Relaxed surfaces of LaFe4Ga8 (I4/mmm)

Miller indices refer to the conventional cell with roughly a = 8.9 Å, c = 5.1 Å. A slab's termination, or an adsorbate's site, needn't be the most stable one. Unless it was free, the lattice is the bulk crystal's, which may come from another functional.

A (100) slab (16 Fe, 32 Ga and 4 La atoms), relaxed in r2SCAN with the first 26 atoms held:
52
Lattice="5.0727 0 0 0 8.8555 0 0 0 32.061" pbc="T T F"
La 0 0 12.276
Ga 2.536 2.078 12.276
Ga 0 3.075 12.276
Ga 0 5.78 12.276
Ga 2.536 6.778 12.276
Ga 2.536 4.428 13.679
Ga 2.536 0 14.378
Fe 1.268 2.214 14.504
Fe 3.805 2.214 14.504
Fe 1.268 6.642 14.504
Fe 3.805 6.642 14.504
Ga 0 4.428 14.63
Ga 0 0 15.329
Ga 2.536 1.352 16.732
Ga 0 2.35 16.732
La 2.536 4.428 16.732
Ga 0 6.505 16.732
Ga 2.536 7.503 16.732
Ga 0 0 18.135
Ga 0 4.428 18.834
Fe 1.268 2.214 18.96
Fe 3.805 2.214 18.96
Fe 1.268 6.642 18.96
Fe 3.805 6.642 18.96
Ga 2.536 0 19.086
Ga 2.536 4.428 19.785
Ga 0 2.358 7.741
La 2.536 4.428 7.654
Ga 0 6.498 7.741
Ga 2.536 1.271 7.838
Ga 2.536 7.585 7.838
Ga 0 0 9.21
Ga 0 4.428 9.698
Fe 1.269 2.222 10.05
Fe 3.804 2.222 10.05
Fe 1.269 6.633 10.05
Fe 3.804 6.633 10.05
Ga 2.536 0 10.259
Ga 2.536 4.428 10.769
La 0 0 21.132
Ga 2.536 2.162 21.232
Ga 2.536 6.694 21.232
Ga 0 3.098 21.25
Ga 0 5.758 21.25
Fe 1.233 2.17 23.418
Fe 3.84 2.17 23.418
Fe 1.233 6.686 23.418
Fe 3.84 6.686 23.418
Ga 2.536 4.428 23.476
Ga 0 4.428 23.747
Ga 2.536 0 23.757
Ga 0 0 24.183
